Relaxed structures: amorphous SiO2/HfO2 with an oxide layer of 50% Eu and 50% Ho

Each slab has the added oxide between SiO2 below and HfO2 above. Learned potentials melted, quenched and relaxed it. DFT then relaxed only its middle, for up to 12 steps.

A slab (Eu4Hf24Ho4O108Si24), relaxed in r2SCAN:
164
Lattice="10.5 0 0 0 10.5 0 0 0 29" pbc="T T F"
O 7.549 8.555 5.046
O 9.002 6.321 5.228
O 10.416 8.448 5.183
O 5.518 10.246 5.391
O 6.22 2.295 5.578
Si 8.935 7.883 5.588
O 3.552 1.296 5.688
O 8.865 1.651 5.771
O 2.024 6.709 5.84
O 2.268 9.375 5.8
O 0.997 1.225 5.916
O 8.237 4.099 6.037
O 0.493 4.634 5.986
Si 5.123 1.172 6.068
Si 1.264 8.144 6.087
Si 6.49 9.203 6.125
Si 2.34 0.419 6.322
Si 7.66 2.62 6.29
Si 9.44 5.14 6.256
Si 10.136 1.412 6.741
Si 1.809 5.321 6.707
O 3.163 4.462 7.009
O 5.609 8.139 6.981
O 8.773 8.165 7.196
O 7.305 10.165 7.174
O 9.89 0.076 7.62
O 0.75 8.021 7.636
O 5.156 1.197 7.706
O 9.471 5.821 7.734
O 10.246 2.674 7.77
O 2.434 0.303 7.932
O 7.465 2.416 7.894
Si 8.641 9.618 7.898
O 1.423 5.681 8.259
O 5.323 3.706 8.406
Si 4.047 4.688 8.401
O 4.529 6.225 8.412
Si 0.167 6.698 8.432
Si 5.025 7.752 8.457
Si 6.013 2.256 8.603
O 3.753 8.69 8.873
Si 2.967 10.043 9.257
Si 10.303 2.923 9.363
O 8.424 9.356 9.478
O 6.155 7.997 9.554
O 9.352 4.112 9.821
O 1.307 3.112 9.893
O 3.463 4.381 9.885
O 10.462 7.019 9.983
O 3.854 0.527 10.13
O 9.721 1.552 10.105
O 6.132 2.112 10.219
O 1.72 9.623 10.228
Si 7.384 8.536 10.425
Si 2.215 4.043 10.855
Eu 7.869 3.331 11.106
O 8.026 7.273 11.135
O 1.547 5.409 11.398
Si 0.448 6.589 11.475
O 6.891 9.541 11.583
Si 9.843 1.23 11.696
Eu 4.336 1.639 11.778
Si 1.372 9.474 11.785
O 8.244 1.213 12.135
O 0.004 10.322 12.072
O 2.714 3.205 12.164
O 7.3 4.981 12.243
O 1.126 7.921 12.151
O 10.351 2.571 12.389
O 9.777 6.011 12.428
Si 8.146 6.328 12.452
O 2.535 10.194 12.747
Si 7.243 0.085 12.755
O 5.81 0.714 13.185
O 7.738 7.081 13.786
Ho 1.06 3.024 14.075
O 7.888 10.027 14.12
Si 2.462 10.458 14.406
O 2.605 1.606 14.673
O 1.104 9.922 14.994
O 9.825 1.925 15.139
Ho 5.971 9.905 15.235
O 3.818 9.995 15.16
O 8.185 4.801 15.627
Hf 8.068 6.809 15.723
O 0.559 4.25 15.799
Eu 9.573 10.09 15.772
O 9.553 7.963 15.952
O 6.548 8.073 16.111
O 6.023 1.288 16.245
Hf 9.313 3.381 16.305
Ho 3.894 1.318 16.619
O 2.609 2.689 17.824
O 7.863 10.233 17.809
O 7.844 3.106 17.893
O 7.824 6.362 17.91
O 2.576 6.85 17.933
O 10.41 2.868 18.049
Eu 1.347 4.914 17.963
O 0.024 10.15 18.029
O 5.147 10.232 18.025
O 2.542 10.28 17.967
O 5.242 3.065 18.08
O 5.256 6.359 18.182
O 0.03 6.742 18.176
Hf 6.591 1.322 18.286
Ho 6.495 8.279 18.271
Hf 1.296 8.356 18.421
Hf 6.507 4.783 18.477
Hf 1.296 1.304 18.592
Hf 3.905 3.077 19.64
O 2.858 4.793 19.609
Hf 9.153 6.546 19.581
Hf 3.841 6.615 19.56
Hf 9.104 10.068 19.569
Hf 9.136 3.099 19.67
O 8.097 8.322 19.726
Hf 3.909 10.085 19.653
O 8.018 1.34 19.788
O 2.697 8.42 19.846
O 7.961 4.79 19.871
O 2.731 1.346 20
O 5.306 1.32 20.022
O 10.482 4.77 19.99
O 0.005 1.32 20.116
O 5.322 4.706 20.116
O 0.073 8.435 20.058
O 5.177 8.361 20.053
O 4.115 3.08 21.726
O 9.367 3.083 21.716
O 4.117 6.577 21.726
O 9.368 6.576 21.716
O 4.12 10.077 21.724
O 9.371 10.075 21.716
O 1.395 3.071 21.918
O 6.642 3.076 21.921
O 1.395 6.571 21.92
O 6.644 6.574 21.922
O 1.398 10.072 21.915
O 6.645 10.074 21.917
Hf 0.285 1.321 22.2
Hf 5.532 1.324 22.21
Hf 0.282 4.822 22.203
Hf 5.53 4.826 22.211
Hf 0.285 8.321 22.201
Hf 5.533 8.325 22.209
Hf 2.866 3.071 23.31
Hf 8.12 3.075 23.304
Hf 2.867 6.571 23.31
Hf 8.121 6.573 23.305
Hf 2.867 10.071 23.307
Hf 8.121 10.073 23.302
O 1.721 1.319 23.731
O 4.163 1.325 23.681
O 6.976 1.324 23.731
O 9.415 1.327 23.67
O 1.72 4.819 23.733
O 4.161 4.826 23.684
O 6.973 4.824 23.734
O 9.414 4.827 23.677
O 1.721 8.323 23.732
O 4.163 8.323 23.681
O 6.975 8.326 23.732
O 9.415 8.323 23.672

A slab (Eu4Hf24Ho4O108Si24), relaxed in r2SCAN:
164
Lattice="10.5 0 0 0 10.5 0 0 0 29" pbc="T T F"
O 5.884 4.93 5.188
O 6.747 2.186 5.274
O 7.482 9.965 5.34
O 4.007 6.961 5.473
O 6.456 7.503 5.486
O 4.28 2.982 5.637
O 2.08 8.963 5.681
O 2.395 1.121 5.756
Si 5.82 3.424 5.844
O 1.711 3.65 5.84
O 1.597 6.34 5.81
Si 5.43 6.338 5.916
Si 7.099 0.85 6.141
Si 2.645 7.499 6.162
O 8.898 7.745 6.199
Si 7.484 8.54 6.152
Si 2.865 2.581 6.277
O 9.919 5.189 6.26
Si 1.023 4.974 6.451
Si 1.762 10.338 6.511
O 0.201 0.15 6.84
O 5.765 0.5 7.04
Si 9.241 6.435 7.089
O 8.332 1.097 7.161
O 6.34 3.605 7.385
O 5.428 6.012 7.531
O 7.07 8.876 7.7
O 7.943 5.783 7.78
O 2.886 7.628 7.767
O 3.097 2.569 7.876
Si 9.657 0.679 7.971
O 2.472 10.2 7.955
O 1.308 4.886 8.053
Si 6.574 5.019 8.167
O 10.321 6.966 8.21
Si 6.027 9.979 8.291
Si 3.154 8.936 8.688
O 10.076 2.051 8.765
Si 2.434 3.82 8.814
O 4.735 9.194 8.819
O 9.43 10.013 9.041
O 3.663 4.65 9.395
O 6.722 0.232 9.527
O 6.288 4.694 9.693
Si 10.265 6.989 9.843
O 1.666 3.031 10.008
Si 0.238 2.354 10.22
O 2.668 8.736 10.232
Si 4.874 4.333 10.485
O 1.189 6.557 10.485
O 8.968 6.536 10.617
Si 9.827 10.108 10.595
O 0.08 8.62 10.683
O 0.349 0.835 10.915
Si 7.121 0.672 11.023
O 7.534 2.231 11.02
O 4.711 2.86 11.075
O 9.831 3.373 11.063
Si 1.642 7.965 11.202
O 8.505 10.317 11.486
O 4.832 5.51 11.59
Si 8.414 3.294 11.884
O 6.003 0.279 12.074
O 7.766 4.768 12.07
Si 8.372 6.31 12.197
O 7.346 7.469 12.571
Ho 4.419 1.575 12.813
O 1.686 8.037 12.759
O 2.623 5.154 12.949
Si 4.203 5.403 13.1
Eu 5.501 8.685 13.188
O 3.608 10.115 13.24
O 9.545 6.124 13.312
O 8.677 2.719 13.353
O 4.795 4.024 13.807
O 4.581 6.798 13.822
Ho 1.207 6.085 14.09
Eu 9.304 0.873 14.503
O 1.078 1.192 14.522
Eu 1.942 9.509 14.601
O 5.194 1.489 14.843
O 0.459 4.231 14.874
Ho 8.809 4.489 14.942
O 10.009 9.343 14.869
O 6.581 9.744 14.857
Hf 5.081 3.248 15.63
Hf 1.135 2.662 15.831
O 7.017 3.557 15.817
O 2.121 7.013 15.82
Eu 8.153 8.385 15.781
O 3.02 3.345 16.03
O 8.117 6.26 16.002
O 9.615 2.224 16.181
O 3.451 10.024 16.236
Hf 5.494 0.071 16.42
O 9.533 4.797 17.343
O 6.235 8.82 17.254
O 4.744 2.212 17.438
O 6.893 1.063 17.534
O 1.648 1.538 17.666
Ho 8.068 2.952 17.685
O 1.558 4.669 17.735
Si 8.496 6.064 17.717
Hf 2.449 6.566 17.719
O 8.818 7.756 17.808
O 1.197 8.396 17.84
O 7.163 5.111 18.062
O 4.068 5.17 18.075
Hf 2.708 9.745 18.106
Hf 3.045 3.257 18.228
O 3.728 7.996 18.496
O 4.518 10.402 18.648
Hf 5.66 8.567 19.134
O 9.795 10.094 19.122
O 9.677 2.86 19.162
Hf 0.164 4.667 19.225
Hf 10.262 8.15 19.241
Hf 0.338 1.248 19.316
Hf 5.689 1.454 19.268
Hf 5.658 4.843 19.317
O 9.285 6.167 19.363
O 1.367 6.541 19.593
O 4.376 3.109 19.692
O 6.888 3.102 19.67
O 6.291 6.737 19.749
O 1.635 3.123 19.786
O 6.706 10.157 19.833
O 1.832 10.333 19.79
O 0.345 1.394 21.384
O 5.596 1.391 21.387
O 0.341 4.881 21.395
O 5.592 4.881 21.389
O 0.344 8.38 21.384
O 5.594 8.382 21.382
O 2.87 1.384 21.575
O 8.12 1.388 21.583
O 2.866 4.88 21.589
O 8.117 4.885 21.592
O 2.866 8.378 21.573
O 8.117 8.386 21.58
Hf 1.75 3.131 21.875
Hf 7.002 3.135 21.877
Hf 1.749 6.629 21.874
Hf 7.002 6.634 21.871
Hf 1.754 10.132 21.862
Hf 7.004 10.136 21.87
Hf 4.336 1.381 22.966
Hf 9.589 1.385 22.969
Hf 4.337 4.879 22.971
Hf 9.585 4.884 22.978
Hf 4.334 8.379 22.961
Hf 9.586 8.384 22.967
O 0.378 3.131 23.348
O 5.626 3.133 23.346
O 0.376 6.636 23.345
O 5.625 6.633 23.338
O 0.377 10.136 23.329
O 5.625 10.132 23.333
O 3.186 3.127 23.401
O 8.438 3.134 23.405
O 3.187 6.634 23.397
O 8.436 6.639 23.399
O 3.187 10.129 23.387
O 8.438 10.135 23.398

A slab (Eu4Hf24Ho4O108Si24), relaxed in r2SCAN:
164
Lattice="10.5 0 0 0 10.5 0 0 0 29" pbc="T T F"
O 0.84 8.941 5.138
O 9.098 7.178 5.38
O 3.725 9.862 5.401
O 5.346 7.885 5.457
O 8.989 4.465 5.642
O 6.382 10.398 5.591
O 1.665 0.791 5.704
O 8.192 1.866 5.797
O 4.191 5.452 5.833
Si 2.143 9.735 5.842
O 2.261 3.598 5.869
O 6.791 5.821 5.857
Si 9.937 8.491 5.917
Si 5.168 9.394 6.024
O 8.937 9.77 6.006
Si 8.383 5.905 6.127
Si 7.77 0.373 6.305
Si 5.375 6.476 6.255
Si 1.586 2.216 6.466
Si 9.028 3.075 6.494
O 0.037 2.566 6.673
Si 2.922 4.879 6.66
O 1.899 6.135 6.899
O 2.336 8.826 7.203
O 10.449 7.977 7.371
Si 1.474 7.513 7.679
O 5.347 9.317 7.653
O 8.534 5.994 7.752
O 7.542 0.557 7.901
O 2.355 1.893 7.853
O 5.153 6.781 7.852
O 8.458 3.424 7.992
O 3.437 4.273 8.091
Si 5.214 8.133 8.768
Si 2.932 2.97 8.906
Si 8.52 4.809 8.862
O 1.535 7.395 9.271
Si 7.382 0.552 9.472
O 4.228 2.322 9.509
O 3.915 8.233 9.676
O 9.879 4.482 9.79
O 8.103 9.675 9.837
O 6.341 7.711 9.914
O 1.847 3.482 9.974
O 7.456 5.32 9.96
O 5.908 0.57 10.122
O 8.204 1.705 10.28
Si 2.55 7.841 10.458
Si 4.915 1.683 10.79
Si 0.46 3.721 10.759
Si 7.311 6.722 10.777
O 8.72 7.599 11.006
O 0.101 2.125 11.2
O 2.262 9.281 11.193
Si 8.41 9.174 11.328
Si 9.164 1.449 11.541
O 2.379 6.75 11.591
O 3.76 0.899 11.65
O 5.54 2.84 11.686
O 9.457 10.347 11.869
O 0.629 4.382 12.206
O 6.997 6.293 12.333
O 7.131 9.285 12.312
Si 3.217 10.004 12.28
O 8.661 2.145 12.901
O 4.518 9.163 12.86
Ho 0.812 6.37 12.955
Si 5.985 9.69 13.383
O 5.858 0.794 13.649
O 9.245 7.282 13.607
O 2.295 10.296 13.567
Eu 1.004 1.712 13.689
Eu 5.006 2.917 13.734
O 8.633 4.684 13.704
Si 7.997 6.2 13.658
O 2.839 2.689 14.088
Si 8.556 3.143 14.226
O 2.103 6.59 14.548
O 7.085 2.914 14.91
O 6.433 9.171 14.854
O 9.799 2.618 15.125
O 7.309 6.598 15.052
Hf 8.453 8.26 15.567
Ho 3.1 9.822 15.661
O 8.801 10.288 15.7
O 1.488 0.849 15.767
Eu 6.797 0.781 15.765
O 4.164 4.457 15.887
O 4.49 1.042 16.179
Hf 2.743 5.946 16.189
O 10.156 7.585 16.209
Ho 2.742 2.636 16.279
O 1.382 4.41 16.334
O 3.779 7.755 16.51
Eu 10.179 0.893 17.173
Ho 5.458 4.269 17.645
O 8.194 8.422 17.604
O 6.44 2.164 17.784
O 3.195 10.115 17.822
O 1.211 2.469 17.944
O 6.393 6.239 17.874
O 1.337 6.342 17.888
Hf 0.229 4.327 17.972
O 5.893 9.579 17.983
Hf 4.973 7.694 18.113
O 0.601 9.495 18.086
Hf 10.144 7.716 18.188
O 3.868 2.764 18.346
O 9.176 3.05 18.284
Hf 4.793 0.815 18.383
O 3.901 5.707 18.36
O 9.327 5.726 18.517
O 8.612 0.535 18.924
Hf 7.675 2.31 19.37
Hf 7.533 9.42 19.367
Hf 7.62 6.2 19.477
O 3.519 8.012 19.488
Hf 2.117 9.635 19.453
Hf 2.299 2.335 19.599
Hf 2.425 6.303 19.562
O 1.334 4.342 19.801
O 6.72 4.257 19.758
O 6.223 7.754 19.942
O 8.811 7.891 19.868
O 0.998 0.824 20.018
O 3.528 0.75 19.953
O 6.267 0.771 19.974
O 1.035 7.787 19.99
O 2.225 2.539 21.608
O 7.473 2.55 21.6
O 2.227 6.045 21.607
O 7.477 6.036 21.6
O 2.223 9.541 21.608
O 7.471 9.538 21.599
O 4.947 2.543 21.794
O 10.199 2.544 21.794
O 4.95 6.042 21.792
O 10.202 6.044 21.799
O 4.946 9.543 21.795
O 10.197 9.543 21.794
Hf 0.816 0.793 22.09
Hf 6.063 0.793 22.083
Hf 0.819 4.293 22.09
Hf 6.07 4.293 22.085
Hf 0.818 7.794 22.092
Hf 6.066 7.793 22.082
Hf 3.485 2.541 23.19
Hf 8.732 2.542 23.184
Hf 3.487 6.041 23.188
Hf 8.731 6.04 23.186
Hf 3.481 9.541 23.191
Hf 8.73 9.541 23.183
O 7.44 0.794 23.548
O 2.19 0.791 23.562
O 4.633 0.793 23.615
O 9.88 0.792 23.612
O 2.196 4.294 23.56
O 4.637 4.292 23.613
O 7.443 4.295 23.561
O 9.884 4.291 23.614
O 2.193 7.794 23.564
O 4.635 7.791 23.611
O 7.441 7.79 23.552
O 9.882 7.794 23.615

A slab (Eu4Hf24Ho4O108Si24), relaxed in r2SCAN:
164
Lattice="10.5 0 0 0 10.5 0 0 0 29" pbc="T T F"
O 9.739 0.756 5.045
O 1.187 9.284 5.175
O 9.006 8.667 5.373
O 8.738 3.546 5.472
O 8.251 6.157 5.456
Si 10.173 9.781 5.631
O 2.245 6.961 5.832
O 3.973 8.956 5.774
O 6.047 0.08 5.89
Si 9.345 2.083 5.956
O 5.645 2.652 5.981
O 3.972 4.904 5.981
O 6.487 8.022 6.043
Si 2.411 8.58 6.046
Si 8.047 7.609 6.17
Si 8.325 4.835 6.393
Si 5.438 9.182 6.449
O 3.032 2.526 6.499
O 0.265 2.458 6.622
Si 4.377 3.445 6.613
Si 6.451 1.424 6.694
O 8.058 1.578 6.816
Si 2.793 5.747 6.76
O 1.712 4.614 7.232
O 6.914 4.845 7.24
Si 1.647 2.975 7.254
O 10.213 9.863 7.252
O 9.506 5.06 7.506
O 2.159 9.079 7.582
O 8.411 7.379 7.779
O 3.34 6.514 8.072
O 5.422 9.258 8.092
O 5.941 1.275 8.226
O 4.755 3.789 8.173
O 0.404 7.352 8.175
Si 0.667 8.96 8.196
Si 9.608 6.411 8.404
Si 6.05 4.673 8.621
O 1.731 2.239 8.683
Si 5.268 0.058 9.09
O 3.715 0.494 9.326
O 5.433 6.034 9.349
Si 3.81 6.334 9.575
O 0.294 9.393 9.707
O 9.219 5.931 9.841
Si 2.687 1.62 9.923
O 6.986 4.122 9.918
O 3.123 5.163 10.384
O 3.173 7.641 10.396
O 6.153 10.213 10.372
O 1.592 0.825 10.879
O 3.463 2.588 10.919
Si 0.724 10.021 11.137
Si 9.562 6.365 11.341
Ho 7.887 9.476 11.257
O 0.671 6.489 11.365
Si 7.454 4.152 11.5
Si 2.095 7.3 11.588
O 8.733 7.647 11.738
O 1.507 8.835 12.012
O 9.866 10.317 12.007
O 7.672 2.705 12.113
Ho 3.93 4.268 12.077
O 8.861 5.016 12.086
O 6.235 4.997 12.312
O 2.796 6.491 12.794
O 5.921 7.536 13.181
O 7.213 9.868 13.267
Si 6.129 5.992 13.696
Eu 8.309 1.39 13.787
O 3.275 3.348 13.902
Si 6.076 8.942 14.008
O 4.643 9.692 13.967
O 2.296 0.439 14.137
O 0.705 4.215 14.176
Eu 0.374 9.522 14.212
O 10.274 6.949 14.332
O 10.37 1.257 14.404
Hf 9.423 5.024 14.375
O 4.837 5.408 14.445
O 7.521 5.995 14.516
Hf 1.619 2.372 14.554
Ho 1.889 6.391 14.714
Si 3.315 9.906 14.865
O 8.339 3.341 14.987
O 2.356 8.569 15.008
O 6.528 8.699 15.544
Hf 4.049 3.908 15.784
O 7.403 1.174 16.009
O 5.897 3.275 15.983
O 9.695 9.283 16.092
O 2.546 2.6 16.185
Si 7.397 2.797 16.232
Eu 8.399 7.455 16.197
O 9.579 5.375 16.284
O 3.763 10.476 16.323
O 2.773 5.418 16.416
Ho 6.094 10.212 17.247
O 8.047 3.288 17.677
O 0.953 0.559 17.797
O 0.772 3.661 17.91
O 4.144 3.824 17.95
O 1.129 8.61 17.962
O 7.846 9.064 17.976
Hf 9.88 9.848 18.031
O 4.471 8.909 18.071
Hf 2.725 10.036 18.088
Hf 9.579 4.776 18.186
Hf 2.382 4.847 18.343
O 8.582 6.523 18.32
O 6.095 1.406 18.757
O 0.584 5.872 18.981
O 9.194 0.958 19.145
O 3.161 1.127 19.164
O 2.964 6.528 19.317
O 6.139 6.61 19.325
Eu 0.876 2.094 19.424
Hf 4.518 2.614 19.485
Hf 7.772 2.345 19.558
Hf 4.594 7.714 19.624
Hf 7.705 7.801 19.59
Hf 1.158 7.61 19.65
O 9.775 8.705 19.9
O 2.678 3.678 20.05
O 9.411 3.655 19.965
O 6.207 3.579 20.139
O 2.671 9.015 20.054
O 6.172 9.047 20.148
O 0.901 2.499 21.704
O 4.426 2.5 21.706
O 7.914 2.497 21.71
O 0.916 7.75 21.702
O 7.926 7.748 21.704
O 4.436 7.751 21.699
O 0.918 5.025 21.902
O 4.424 5.026 21.903
O 7.92 5.028 21.908
O 0.917 10.277 21.895
O 4.421 10.279 21.893
O 7.92 10.279 21.902
Hf 2.669 3.919 22.187
Hf 6.172 3.913 22.195
Hf 9.666 3.912 22.193
Hf 2.67 9.168 22.179
Hf 6.172 9.164 22.183
Hf 9.668 9.163 22.186
Hf 4.418 1.249 23.288
Hf 0.913 1.25 23.287
Hf 7.916 1.25 23.295
Hf 0.922 6.502 23.288
Hf 4.427 6.504 23.287
Hf 7.924 6.504 23.294
O 2.667 0.109 23.705
O 6.163 0.104 23.71
O 9.669 0.104 23.713
O 2.66 2.549 23.654
O 6.166 2.547 23.672
O 9.659 2.547 23.671
O 2.673 5.362 23.711
O 6.171 5.358 23.719
O 9.675 5.357 23.717
O 2.677 7.802 23.651
O 6.177 7.8 23.663
O 9.673 7.799 23.665

A slab (Eu4Hf24Ho4O108Si24), relaxed in r2SCAN:
164
Lattice="10.5 0 0 0 10.5 0 0 0 29" pbc="T T F"
O 8.508 2.124 5.217
O 8 7.351 5.228
O 0.157 7.94 5.184
O 2.84 7.321 5.267
O 0.565 1.267 5.371
O 5.411 6.386 5.432
O 2.162 9.77 5.381
O 5.884 2.443 5.456
O 3.276 1.653 5.588
O 7.429 4.682 5.585
O 9.048 9.944 5.582
Si 9.534 1 5.85
Si 1.643 8.293 5.764
Si 9.2 8.319 5.834
Si 7.337 3.072 5.89
Si 6.974 6.236 5.903
Si 1.981 0.748 5.997
Si 3.934 6.487 6.126
Si 4.66 1.943 6.406
O 3.195 5.057 6.351
O 4.979 0.571 7.222
O 9.196 7.953 7.437
O 1.437 8.235 7.361
O 9.583 1.3 7.453
O 7.467 2.858 7.498
O 4.41 3.12 7.495
O 7.012 6.582 7.505
O 1.915 0.639 7.642
Si 3.121 4.091 7.639
O 4.149 7.168 7.568
O 1.792 3.168 7.771
O 7.395 0.229 8.068
Si 8.22 1.629 8.256
Si 2.627 7.678 8.373
Si 5.835 0.018 8.475
Si 8.152 7.243 8.465
Si 1.863 1.843 8.734
O 1.816 6.404 8.99
O 3.507 4.633 9.105
O 5.463 9.152 9.186
O 8.847 6.075 9.414
O 7.761 8.261 9.636
O 2.736 8.734 9.611
O 5.744 1.204 9.699
O 0.536 1.945 9.655
O 3.083 1.569 9.757
O 8.258 1.727 9.866
Si 6.5 8.816 10.422
Si 4.042 4.778 10.614
Si 1.546 6.189 10.582
O 5.53 5.272 10.749
Si 6.97 1.229 10.773
O 0.365 5.115 10.839
O 0.675 10.114 10.821
Si 9.275 5.503 10.883
Si 1.829 8.955 11.004
Si 0.507 1.188 11.076
O 8.496 4.085 11.128
O 0.979 7.575 11.19
Si 3.345 1.877 11.339
O 2.933 5.784 11.306
O 6.974 10.16 11.26
O 3.873 3.388 11.449
O 5.792 7.942 11.525
O 1.802 1.719 11.966
O 9.777 1.727 11.975
O 7.183 2.136 12.137
O 4.371 1.043 12.229
O 8.862 6.346 12.232
Si 8.658 2.938 12.271
O 2.749 9.218 12.254
Eu 6.572 6.016 12.462
Eu 4.753 9.37 13.007
O 9.246 3.555 13.635
O 6.001 4.437 13.941
Ho 4.96 2.429 14.038
Eu 0.699 2.293 14.08
O 2.843 3.284 14.152
O 5.976 7.592 14.33
O 5.519 0.184 14.578
O 0.111 0.321 14.645
Ho 9.818 6.277 14.569
O 10.207 8.283 15.355
O 1.077 5.461 15.524
Ho 6.088 5.747 15.625
Ho 6.595 9.315 15.8
Si 10.021 9.87 15.794
Hf 2.705 3.995 15.971
O 8.244 6.208 16.01
O 4.437 2.551 16.074
O 1.157 2.612 16.169
O 8.459 10.378 16.172
O 4.03 5.591 16.339
Eu 0.996 6.983 17.347
O 0.229 10.193 17.27
O 6.151 0.148 17.533
O 6.018 7.989 17.538
O 2.876 0.406 17.705
O 2.974 8.127 17.717
O 6.442 2.67 17.808
O 6.309 5.498 17.839
Hf 7.896 1.276 17.944
Hf 1.183 1.535 17.9
Hf 4.565 1.537 17.885
O 9.659 2.252 17.893
O 2.862 2.941 17.854
O 9.526 7.98 17.927
O 9.98 5.35 18.175
Hf 8.207 6.464 18.171
Hf 4.335 6.616 18.156
O 2.41 5.623 18.406
Hf 6.219 9.19 19.245
O 8.12 10.294 19.226
Hf 9.621 3.761 19.305
Hf 6.29 4.033 19.319
Hf 10.009 9.33 19.308
Hf 2.824 9.431 19.255
Hf 2.906 4.069 19.449
O 1.066 0.141 19.545
O 4.595 10.439 19.467
O 8.015 5.019 19.622
O 4.59 5.18 19.597
O 4.553 2.648 19.706
O 1.027 2.94 19.666
O 1.05 8.023 19.713
O 7.965 2.513 19.774
O 7.742 7.753 19.76
O 4.538 7.912 19.785
O 2.754 3.799 21.417
O 6.251 3.806 21.414
O 9.752 3.8 21.412
O 2.754 9.048 21.416
O 6.252 9.055 21.412
O 9.749 9.051 21.413
O 2.751 1.27 21.608
O 6.251 1.278 21.607
O 9.752 1.273 21.608
O 2.751 6.52 21.61
O 6.252 6.528 21.613
O 9.752 6.523 21.603
Hf 1.003 2.387 21.898
Hf 4.501 2.391 21.898
Hf 8.002 2.392 21.895
Hf 1.002 7.637 21.895
Hf 4.5 7.64 21.9
Hf 8.002 7.642 21.896
Hf 2.751 5.051 23.002
Hf 6.251 5.054 23.001
Hf 9.751 5.053 22.995
Hf 2.751 10.301 23
Hf 6.251 10.305 22.997
Hf 9.75 10.302 22.998
O 1.001 0.949 23.427
O 4.501 0.95 23.424
O 8 0.952 23.422
O 1.001 3.757 23.369
O 4.503 3.759 23.373
O 8.002 3.759 23.369
O 0.999 6.199 23.424
O 4.499 6.2 23.428
O 8.004 6.202 23.423
O 1 9.007 23.367
O 4.503 9.009 23.373
O 8.002 9.009 23.371

A slab (Eu4Hf24Ho4O108Si24), relaxed in r2SCAN:
164
Lattice="10.5 0 0 0 10.5 0 0 0 30" pbc="T T F"
O 2.934 7.616 5.428
O 2.021 5.082 5.582
O 2.283 10.496 5.796
O 10.009 3.853 5.947
O 4.697 5.555 5.987
Si 3.159 6.142 6.112
O 1.854 2.555 6.202
O 7.084 4.106 6.203
Si 2.674 8.983 6.31
Si 1.091 3.98 6.38
O 6.705 0.15 6.561
Si 2.622 1.268 6.78
O 4.266 1.364 6.768
Si 8.585 3.684 6.794
O 9.384 10.019 6.757
Si 6.032 5.204 6.876
O 4.204 9.258 6.888
O 8.49 2.088 7.137
O 6.965 6.523 7.13
O 1.292 8.655 7.142
Si 5.177 0.056 7.167
Si 8.154 0.487 7.288
O 9.471 7.399 7.36
Si 10.236 8.835 7.553
O 2.877 6.383 7.699
O 1.141 4.42 7.947
O 8.774 4.814 7.974
Si 8.352 6.4 7.992
O 2.164 1.002 8.34
O 5.543 4.683 8.35
O 5.476 10.496 8.73
Si 2.068 5.465 8.763
O 8.065 0.122 8.866
O 10.206 9.215 9.134
O 8.218 6.903 9.473
O 7.074 3.246 9.75
O 3.058 4.626 9.666
Si 6.725 10.279 9.727
O 1.23 6.436 9.753
Si 6.073 4.505 9.867
Si 2.448 0.966 9.955
O 3.504 2.136 10.275
O 6.71 8.794 10.38
O 1.058 1.348 10.653
O 6.518 5.829 10.676
Si 9.971 8.989 10.712
O 3.081 10.179 10.679
O 9.137 2.275 10.794
Si 3.513 3.623 10.82
Si 7.413 7.275 10.877
O 6.832 0.86 10.988
Si 7.548 2.401 11.049
O 3.282 7.68 10.975
O 5.051 4.012 11.054
Si 1.757 7.163 11.107
O 8.855 8.047 11.402
O 0.83 8.46 11.387
O 9.583 10.364 11.491
Si 10.239 1.379 11.564
Si 3.565 9.096 11.812
O 2.744 3.908 12.186
O 7.252 3.142 12.431
O 1.549 6.206 12.4
O 5.043 9.244 12.419
O 6.976 7.209 12.532
Eu 7.348 9.532 12.745
O 10.373 1.802 13.079
Si 2.677 5.269 13.1
Ho 6.182 5.127 13.181
O 2.699 8.943 13.189
O 4.068 6.064 13.28
Eu 8.892 2.914 14.289
O 8.043 4.915 14.275
O 9.128 9.231 14.348
Ho 4.697 8.045 14.417
Eu 0.862 8.864 14.438
O 7.278 1.222 14.455
O 4.691 3.522 14.543
O 2.162 4.672 14.52
O 6.57 9.022 14.74
O 4.168 0.429 14.905
O 0.325 6.892 15.229
Eu 8.418 6.878 15.217
Hf 5.553 1.762 15.347
O 5.99 6.33 15.314
Si 3.321 3.861 15.431
O 0.02 3.539 15.669
O 1.498 0.177 15.765
Hf 7.925 10.14 15.805
O 2.658 2.506 15.97
O 3.198 8.738 16.009
Si 3.101 10.398 16.005
Hf 0.78 5.392 16.529
O 9.297 0.989 16.575
O 3.466 4.99 16.562
Hf 0.808 2.048 16.692
O 6.347 0.469 16.815
O 8.175 8.473 16.914
O 5.48 2.853 17.012
Ho 5.458 5.355 17.131
O 9.373 5.678 17.104
O 3.553 0.312 17.516
O 1.095 3.732 17.958
O 1.615 6.494 18.017
O 8.577 3.138 18.198
O 4.823 7.101 18.301
Hf 5.266 1.237 18.461
Ho 3.312 8.639 18.452
O 0.512 1.296 18.575
Hf 8.802 1.258 18.664
O 7.147 6.163 18.793
Hf 8.406 8.102 18.815
Hf 8.785 4.913 18.983
O 9.412 9.753 19.149
O 7 0.734 19.422
O 9.746 6.879 19.528
O 1.382 8.694 19.54
O 5.058 2.725 19.722
O 4.58 10.195 19.766
Hf 1.227 3.219 19.913
Hf 1.244 6.553 19.932
O 6.942 8.635 20.057
Hf 5.625 6.965 20.151
Hf 0.63 10.379 20.214
O 2.442 4.784 20.261
O 2.142 1.387 20.429
O 10.306 4.627 20.355
O 3.457 7.541 20.458
O 9.625 1.457 20.561
O 7.715 4.188 20.607
Hf 6.005 10.155 21.209
Hf 5.976 3.408 21.324
O 5.062 5.366 21.302
O 7.441 6.625 21.683
O 6.736 1.635 21.855
O 5.429 8.075 21.919
O 1.902 9.883 21.917
O 1.537 3.239 22.043
O 9.913 9.858 22.041
O 1.756 6.499 22.057
Hf 3.113 1.247 22.179
Hf 8.719 1.104 22.331
O 4.162 3.066 22.332
Hf 8.752 4.927 22.297
O 9.799 6.717 22.295
Hf 3.056 4.86 22.357
Hf 3.344 8.284 22.366
O 9.408 3.023 22.536
O 4.34 10.208 22.604
Hf 8.415 8.227 22.702
O 7.412 10.02 22.7
O 6.843 4.44 23.077
Hf 5.97 6.304 23.156
O 3.974 6.45 23.417
Hf 0.72 9.957 23.63
Hf 0.544 3.072 23.737
O 1.932 1.289 23.842
Hf 0.659 6.61 23.756
O 9.928 1.107 24.024
O 2.013 8.335 23.996
O 1.925 4.714 24.065
O 9.949 4.898 24.077
O 7.245 7.43 24.107
O 9.986 8.367 24.181
